Relaxed structures: amorphous Si50B40Al10 oxide

A learned potential made each cell by melting and quenching, and DFT then relaxed it at 0 K.

A cell of the glass, with its volume free (Al4B14O63Si18), relaxed in r2SCAN+rVV10:
99
Lattice="11.3905 0 0 0 11.3905 0 0 0 11.3905" pbc="T T T"
O 11.027 7.959 0.018
B 3.37 8.496 0.004
O 7.533 0.766 0.24
O 4.289 4.796 0.365
B 5.642 4.755 0.431
B 3.005 5.236 0.402
O 11.077 5.313 0.392
Al 5.97 9.346 0.737
O 8.905 6.727 0.849
O 4.282 9.151 0.759
Si 10.536 6.722 0.924
O 6.343 5.812 1.029
O 2.426 5.918 1.465
Si 7.562 6.589 1.707
Al 7.059 0.793 1.854
O 6.974 8.186 1.891
O 6.679 10.396 2.093
O 5.634 1.586 2.438
O 11.036 6.949 2.431
B 7.443 9.35 2.576
B 2.582 5.828 2.817
O 8.293 1.376 2.953
O 7.929 6.11 3.187
O 3.783 5.425 3.323
O 8.452 9.413 3.423
B 0.243 6.531 3.581
O 1.55 6.119 3.668
B 7.812 2.288 3.778
O 8.032 3.601 3.819
Si 5.18 1.698 3.957
O 4.476 3.095 4.298
Si 7.597 5.069 4.377
O 4.414 0.466 4.582
Si 4.478 4.686 4.575
O 10.65 10.52 4.569
O 6.015 5.151 4.666
O 10.883 6.548 4.722
O 6.768 1.75 4.76
Si 9.17 9.921 4.81
O 1.786 10.925 5.343
O 8.245 11.053 5.487
O 8.403 5.403 5.705
O 9.342 8.565 5.683
Si 0.414 10.244 5.711
Al 3.185 0.383 5.796
O 0.571 8.622 5.828
O 3.748 5.059 5.943
Si 10.67 7.626 5.897
Si 7.461 0.92 6.119
O 2.901 1.902 6.537
O 6.197 0.278 6.886
O 8.2 2.048 6.901
B 5.543 10.495 6.941
B 7.883 5.718 6.967
O 6.046 9.256 7.026
O 4.123 10.672 7.009
O 7.443 7.026 7.069
O 11.153 10.71 7.142
O 1.588 5.923 7.182
O 10.584 6.91 7.35
Si 3.008 5.179 7.36
B 3.138 2.44 7.74
O 7.795 4.812 7.923
O 2.835 3.74 8.039
Si 6.885 8.194 7.983
Si 0.452 6.388 8.233
Al 8.092 3.14 8.306
O 3.899 6.086 8.356
O 1.998 10.869 8.395
Si 3.471 10.328 8.526
O 3.564 8.743 8.597
Si 0.389 10.99 8.604
O 3.705 1.679 8.726
O 8.026 9.067 8.714
O 0.053 1.079 9.054
O 9.571 2.955 9.148
O 5.855 7.605 9.084
O 6.734 2.581 9.239
O 0.055 5.167 9.195
Si 4.263 7.397 9.174
O 1.041 7.564 9.186
B 4.403 1.084 9.707
O 4.372 11.06 9.672
B 7.87 9.84 9.85
O 0.044 9.909 9.757
O 8.662 10.952 9.924
Si 10.586 2.089 9.989
B 6.06 2.697 10.381
Si 0.716 8.589 10.396
Si 0.559 4.593 10.625
O 5.063 1.764 10.677
O 0.307 3.016 10.724
O 3.781 7.338 10.72
O 2.149 4.887 10.786
O 6.987 9.477 10.805
B 8.646 0.534 10.913
O 9.795 1.243 11.128
O 2.089 8.955 11.208
O 6.342 3.721 11.298

A cell of the glass, with its volume free (Al3B15O63Si18), relaxed in r2SCAN+rVV10:
99
Lattice="10.9704 0 0 0 10.9704 0 0 0 10.9704" pbc="T T T"
Al 9.371 9.393 0.117
O 0.85 4.385 0.659
O 4.538 9.443 0.672
O 8.636 10.867 0.661
O 6.491 8.077 0.766
O 1.014 0.906 0.87
Si 7.18 0.408 1.061
B 5.813 9.188 1.109
O 9.473 8.035 1.2
O 7.328 1.797 1.946
O 6.395 10.216 1.866
B 1.255 0.17 1.976
O 2.855 3.557 2.098
Si 1.597 4.574 2.054
O 0.505 10.01 2.18
O 1.884 6.109 2.269
Si 9.564 7.405 2.632
O 9.703 5.764 2.658
B 3.963 3.324 2.847
B 8.777 4.817 2.832
O 7.458 5.028 2.792
O 2.179 0.562 2.855
O 4.942 4.285 2.869
O 9.194 3.414 3.136
O 0.575 3.946 3.2
O 0.074 7.979 3.336
B 0.08 9.412 3.294
Si 7.857 2.183 3.382
B 10.622 3.028 3.358
Al 1.935 7.285 3.501
O 2.759 8.801 3.519
O 4.134 2.179 3.571
O 8.329 7.907 3.558
O 10.805 1.754 3.737
Si 6.254 4.471 3.761
Si 3.174 0.945 4.036
O 8.456 0.916 4.141
B 3.89 9.286 4.091
O 6.86 3.039 4.281
O 10.456 10.087 4.304
O 4.079 10.63 4.349
O 4.961 8.475 4.431
Si 9.986 0.633 4.598
O 2.407 6.423 4.898
B 8.089 7.726 4.9
O 6.063 5.464 4.982
O 2.274 1.439 5.29
B 5.736 8.681 5.545
O 8.973 6.929 5.574
O 7.067 8.32 5.577
O 10.105 0.888 6.142
B 2.556 2.13 6.435
Si 2.833 6.743 6.398
Si 5.652 5.404 6.564
O 10.742 8.029 6.617
O 4.41 6.433 6.712
B 9.721 7.129 6.718
O 5.151 9.185 6.668
O 1.716 3.151 6.815
O 2.374 8.281 6.764
O 5.247 3.876 6.903
O 3.692 1.828 7.146
O 1.965 5.764 7.342
O 6.972 5.743 7.395
Si 0.972 8.692 7.488
O 0.698 10.325 7.547
Si 10.3 0.244 7.614
O 9.463 6.443 7.852
Si 4.479 2.967 8.01
Si 1.943 4.299 7.973
O 9.085 10.236 7.996
O 8.732 3.969 8.323
Si 5.427 9.249 8.264
Si 8.227 5.521 8.404
O 6.768 10.213 8.39
O 10.197 1.588 8.504
O 3.371 3.949 8.69
B 8.017 9.792 8.703
O 0.695 4.348 8.988
O 5.788 7.859 8.959
O 1.014 8.136 8.99
O 4.174 9.948 9.02
O 5.467 2.297 9.065
Si 9.128 2.637 9.159
O 7.777 1.842 9.45
O 8.23 8.878 9.748
B 6.458 1.671 9.752
O 7.795 6.029 9.865
O 1.613 2.322 10.131
B 1.016 9.004 10.066
Al 6.99 7.544 10.164
Si 0.52 3.502 10.347
O 10.888 9.692 10.384
O 9.926 3.088 10.507
Si 3.554 10.024 10.522
O 3.13 0.617 10.734
O 2.203 9.172 10.726
O 6.174 0.87 10.821
B 1.949 1.264 10.907

A cell of the glass, with its volume free (Al4B14O63Si18), relaxed in r2SCAN+rVV10:
99
Lattice="11.3558 0 0 0 11.3558 0 0 0 11.3558" pbc="T T T"
O 0.027 9.487 0.224
O 5.037 2.558 0.269
O 4.09 6.509 0.403
O 4.867 9.074 0.381
Si 8.798 0.493 0.496
O 0.224 6.911 0.539
O 0.002 4.554 0.644
B 10.003 4.371 0.752
O 2.362 8.521 0.806
B 0.727 5.678 0.87
Si 3.412 5.123 0.983
Si 3.877 7.982 1.043
Si 0.783 8.347 1.059
O 6.896 4.567 1.211
O 7.699 10.963 1.269
O 9.938 0.967 1.532
O 1.938 5.59 1.495
Al 5.627 3.482 1.622
O 9.564 3.537 1.749
O 4.272 4.443 2.141
B 7.199 10.491 2.403
Si 10.146 2.241 2.52
O 4.132 7.875 2.627
O 0.374 8.453 2.632
O 6.094 2.285 2.8
O 7.003 9.259 2.833
O 0.366 2.458 2.854
O 6.777 0.065 3.526
B 6.468 1.416 3.662
B 1.224 1.962 3.779
O 9.299 1.98 3.856
B 0.906 8.314 3.867
Si 3.76 8.395 4.107
O 2.287 2.715 4.199
O 2.171 8.716 4.184
O 0.984 0.708 4.319
Al 6.294 9.737 4.373
O 4.595 9.716 4.457
O 3.463 5.029 4.864
O 0.12 7.798 4.9
O 6.732 1.869 5.042
O 4.22 7.271 5.179
Al 8.575 1.594 5.323
Si 3.119 3.527 5.309
O 4.572 2.756 5.502
B 5.888 2.911 5.57
B 3.939 6.031 5.679
O 7.206 9.43 5.755
Si 1.091 0.413 5.905
B 0.76 7.464 6.049
O 6.528 3.991 6.147
O 8.781 0.167 6.169
O 1.862 6.749 6.25
O 0.267 10.46 6.343
O 2.638 0.336 6.369
O 8.748 3.012 6.395
O 0.354 1.684 6.635
B 7.771 4.065 6.636
O 2.235 3.539 6.684
Si 8.169 10.161 6.785
O 4.337 5.713 6.95
O 9.429 9.205 7.173
O 0.449 8.09 7.335
O 3.018 9.312 7.448
Si 0.993 2.912 7.49
Si 10.961 9.518 7.472
O 8.397 4.853 7.564
Al 2.352 7.759 7.644
Si 3.314 10.868 7.615
O 11.056 3.938 7.652
O 4.886 11.273 7.7
Si 9.506 3.625 7.831
B 4.345 6.224 8.235
O 7.388 10.491 8.156
O 3.246 6.833 8.759
Si 6.127 11.285 8.753
O 1.419 2.431 8.947
O 5.502 6.068 8.945
O 2.562 0.03 8.95
O 6.611 1.484 8.95
O 9.071 2.604 8.974
O 11.229 9.997 8.97
O 5.864 8.279 9.721
Si 7.626 2.41 9.805
B 6.107 6.925 9.816
Si 1.911 1.183 9.87
O 7.089 3.901 10.006
O 5.688 10.604 10.152
B 5.49 9.296 10.543
Si 11.043 10.585 10.468
O 0.63 0.531 10.611
O 7.065 6.469 10.672
O 9.493 11.006 10.666
O 2.987 1.691 10.912
O 3.222 4.047 11.121
O 8.022 1.742 11.207
B 3.785 2.773 11.207
Si 7.506 4.99 11.17
O 9.148 4.976 11.243

A cell of the glass, with its volume free (Al3B15O63Si18), relaxed in r2SCAN+rVV10:
99
Lattice="11.2019 0 0 0 11.2019 0 0 0 11.2019" pbc="T T T"
O 2.178 1.128 0.322
B 6.276 3.881 0.329
O 4.094 7.569 0.291
O 6.486 5.197 0.522
O 8.707 3.008 0.593
O 3.775 10.64 0.809
O 2.221 4.75 0.91
Si 7.791 0.044 1.227
B 2.78 0.262 1.217
O 5.97 2.956 1.26
O 8.267 9.695 1.264
O 7.859 7.139 1.746
B 4.162 7.403 1.653
O 6.343 0.236 1.946
Si 6.632 6.105 1.904
O 8.853 0.902 2.138
Si 9.095 2.51 2.079
O 5.257 6.88 2.224
B 5.11 2.933 2.329
O 4.219 3.958 2.411
Si 2.663 4.366 2.435
O 3.063 7.791 2.387
Si 8.279 8.56 2.414
O 2.376 0.252 2.499
O 10.614 2.881 2.492
O 0.492 10.049 2.527
B 1.106 11.198 2.944
O 1.889 3.106 3.037
B 2.124 6.982 2.972
B 5.914 0.741 3.137
O 0.859 7.425 3.138
O 5.159 1.9 3.207
O 8.193 3.215 3.235
O 6.899 5.153 3.169
O 9.702 8.472 3.17
O 2.435 5.692 3.319
Si 0.054 8.79 3.457
O 7.133 8.91 3.495
Si 0.508 2.519 3.619
B 8.034 4.518 3.611
O 0.516 0.897 3.775
O 6.18 0.1 4.306
O 8.977 5.179 4.34
Si 6.676 9.81 4.74
O 0.495 9.245 4.938
O 0.268 3.121 5.09
B 8.888 6.075 5.38
O 5.355 9.094 5.375
O 9.929 6.805 5.802
O 7.851 9.947 5.804
O 7.656 6.186 6.052
O 2.891 9.237 6.233
Si 1.268 9.403 6.358
Si 4.415 9.488 6.608
Si 0.213 3.097 6.695
O 1.061 10.921 6.868
O 10.082 3.901 7.137
O 4.737 11.074 7.054
B 11.086 0.319 7.24
B 7.422 5.59 7.245
O 1.611 3.712 7.298
Al 10.421 7.432 7.338
O 11.158 1.67 7.352
O 7.539 4.23 7.409
O 0.649 8.35 7.36
Al 8.48 10.033 7.374
O 9.945 10.852 7.497
B 5.76 0.342 7.797
O 4.928 8.673 7.949
O 8.875 8.383 8.059
Si 8.855 3.607 8.152
O 6.786 10.558 8.205
O 5.816 1.57 8.333
O 7.17 6.351 8.367
O 4.099 3.621 8.52
O 10.656 6.241 8.535
O 8.568 2.142 8.725
Si 2.451 3.73 8.671
Si 5.86 9.394 9.056
Si 7.993 7.484 9.165
Si 5.086 2.612 9.326
O 9.124 4.419 9.547
O 2.138 5.062 9.511
O 1.988 2.457 9.593
O 6.9 8.472 9.821
Si 10 5.733 9.885
O 5.023 10.285 10.081
O 6.366 3.28 10.199
O 8.935 6.9 10.329
O 2.893 9.211 10.343
O 4.146 1.857 10.419
Al 8.085 2.176 10.39
B 2.761 1.81 10.504
B 3.896 10.045 10.805
O 7.717 0.576 10.918
Si 1.515 5.576 10.911
O 1.8 7.175 10.933
B 2.888 7.97 10.91
O 11.112 5.4 11.012

A cell of the glass, with its volume free (Al4B14O63Si18), relaxed in r2SCAN+rVV10:
99
Lattice="10.8923 0 0 0 10.8923 0 0 0 10.8923" pbc="T T T"
O 5.14 5.389 0.069
Al 5.174 3.703 0.333
Si 10.126 3.673 0.271
Al 3.441 1.654 0.426
O 6.679 2.944 0.471
B 10.79 9.242 0.6
O 4.057 9.064 0.673
O 7.429 6.397 0.832
O 0.508 4.491 0.9
O 2.501 6.167 0.943
O 9.858 10.208 0.884
Si 7.767 1.926 1.053
O 4.575 0.669 1.255
O 9.175 2.815 1.302
O 3.804 3.189 1.446
O 0.968 8.998 1.398
B 3.623 8.65 1.869
B 3.373 6.206 1.989
B 7.436 6.215 2.167
O 6.982 1.125 2.289
O 3.928 7.396 2.364
Si 5.506 0.402 2.544
B 1.493 9.575 2.523
B 3.482 3.795 2.655
O 7.609 4.94 2.676
O 2.843 9.47 2.67
O 3.686 5.125 2.765
O 5.721 9.66 2.83
O 7.292 7.344 2.952
O 0.722 10.172 3.488
O 3.051 3.036 3.681
Si 6.464 8.511 3.711
O 9.818 5.423 3.754
O 4.683 0.95 3.86
O 0.978 6.517 3.943
Si 8.463 4.569 4.032
O 8.913 3.041 4.352
B 10.748 6.032 4.511
O 7.513 9.36 4.605
Si 3.723 1.967 4.695
B 1.905 7.119 4.8
O 5.667 7.607 4.84
Si 0.548 9.55 4.982
O 9.996 8.828 5.129
O 7.578 5.09 5.248
O 2.962 6.442 5.212
O 1.667 8.426 5.165
B 9.528 2.207 5.257
O 2.486 1.417 5.596
O 10.862 2.316 5.597
O 4.714 2.717 5.728
O 8.8 1.174 5.795
Si 8.544 8.987 5.763
O 10.577 6.19 5.884
Al 6.675 6.381 5.869
Al 4.281 7.179 6.024
O 0.586 10.675 6.124
O 8.191 7.41 6.326
Si 1.046 1.318 6.351
O 3.733 8.602 6.795
B 8.248 0.511 6.851
O 5.363 6.17 6.901
Si 9.465 6.457 6.993
O 8.392 10.034 6.961
Si 4.721 2.577 7.327
O 8.987 5.066 7.61
O 4.576 1.04 7.779
O 7.479 1.121 7.773
O 6.138 3.106 7.883
O 3.508 3.501 7.942
O 1.063 1.612 7.952
O 1.273 8.341 8.101
Si 2.811 8.805 8.064
B 7.27 2.407 8.167
O 9.881 7.373 8.226
O 2.877 10.412 8.362
B 4.173 10.865 8.496
O 8.213 3.046 8.894
Si 8.374 4.649 9.056
O 7.106 5.616 9.247
Si 0.283 7.627 9.156
B 3.345 3.539 9.279
O 3.488 8.009 9.319
O 5.017 10.193 9.364
Si 0.679 1.441 9.534
O 10.398 0.319 9.713
O 0.873 6.259 9.758
O 4.231 2.713 10.033
O 10.821 2.783 10.016
O 2.446 4.272 9.952
O 5.976 7.839 10.15
Si 4.67 8.768 10.113
O 9.294 4.813 10.363
O 10.643 8.531 10.354
O 1.961 1.232 10.534
Si 6.38 6.318 10.506
B 9.494 0.165 10.756
Si 1.573 5.305 10.849
O 8.308 0.834 10.856

A cell of the glass, with its volume free (Al4B14O63Si18), relaxed in r2SCAN+rVV10:
99
Lattice="11.0923 0 0 0 11.0923 0 0 0 11.0923" pbc="T T T"
O 10.675 1.534 0.172
O 6.27 0.81 0.283
Si 5.478 5.353 0.269
O 6.726 6.348 0.297
Si 2.533 5.942 0.456
O 2.235 7.529 0.59
O 8.843 10.863 0.749
O 2.524 0.427 0.83
Si 7.903 7.285 0.93
O 0.862 9.613 0.983
O 9.51 3.854 1.219
Si 10.545 2.645 1.363
O 0.968 3.214 1.607
O 5.253 4.758 1.763
O 2.388 5.076 1.774
O 8.927 6.504 1.838
Si 6.25 0.795 1.899
O 7.129 8.392 1.871
Si 1.845 10.581 1.931
B 1.165 4.484 2.112
B 8.661 10.755 2.096
O 4.891 0.08 2.351
O 6.338 2.315 2.464
Al 9.627 5.087 2.471
O 7.439 11.054 2.608
O 10.038 1.869 2.703
O 0.252 5.184 2.792
O 2.905 9.672 2.786
O 9.662 10.428 2.985
O 1.005 0.257 3.066
Si 5.344 5.176 3.319
Si 6.604 8.044 3.346
Si 4.306 10.151 3.448
Si 10.574 0.582 3.496
O 6.3 6.461 3.482
O 5.306 8.912 3.733
B 6.015 2.612 3.758
O 8.946 4.843 4.091
O 3.971 5.585 4.083
O 5.942 3.916 4.158
O 7.858 8.202 4.402
O 5.716 1.591 4.624
O 4.08 10.971 4.844
O 10.457 0.941 5.048
B 4.618 1.069 5.261
B 8.92 5.154 5.34
B 3.743 5.52 5.43
B 8.006 7.509 5.521
O 9.175 6.635 5.747
O 3.514 4.311 6.019
O 3.745 6.677 6.187
O 4.048 1.71 6.318
O 8.695 4.363 6.418
Si 10.698 0.949 6.63
O 7.128 7.54 6.553
O 0.405 8.212 6.748
O 0.863 1.9 7.003
O 10.967 10.484 6.983
Si 3.867 3.128 7.062
Al 10.288 7.093 7.104
B 0.769 9.479 7.052
O 9.394 1.529 7.375
O 2.067 9.698 7.5
B 8.301 4.437 7.736
Si 3.722 6.819 7.805
O 5.187 3.528 7.932
B 1.675 1.978 8.113
O 2.647 2.965 8.107
Si 7.581 7.205 8.091
O 10.819 5.863 8.224
O 9.097 7.931 8.2
O 7.788 5.618 8.266
O 3.887 8.379 8.306
O 4.808 5.816 8.433
O 2.232 6.527 8.36
B 8.831 2.058 8.502
O 8.36 3.358 8.54
B 2.812 9.194 8.488
B 5.229 4.549 8.844
O 6.541 7.876 9.077
O 6.664 10.33 9.092
O 1.54 1.151 9.161
Si 0.908 6.271 9.209
O 4.28 0.507 9.636
O 8.698 1.329 9.64
B 6.231 9.091 9.591
Al 9.755 8.663 9.735
O 2.384 9.563 9.847
O 10.281 10.288 9.803
O 0.372 7.838 9.894
O 5.673 4.314 10.112
Al 2.662 0.417 10.22
Si 5.614 10.974 10.238
O 1.358 5.419 10.492
Si 9.651 0.45 10.616
O 5.401 9.351 10.67
O 8.649 8.055 10.837
Si 1.456 8.675 10.926
O 4.031 5.993 10.995
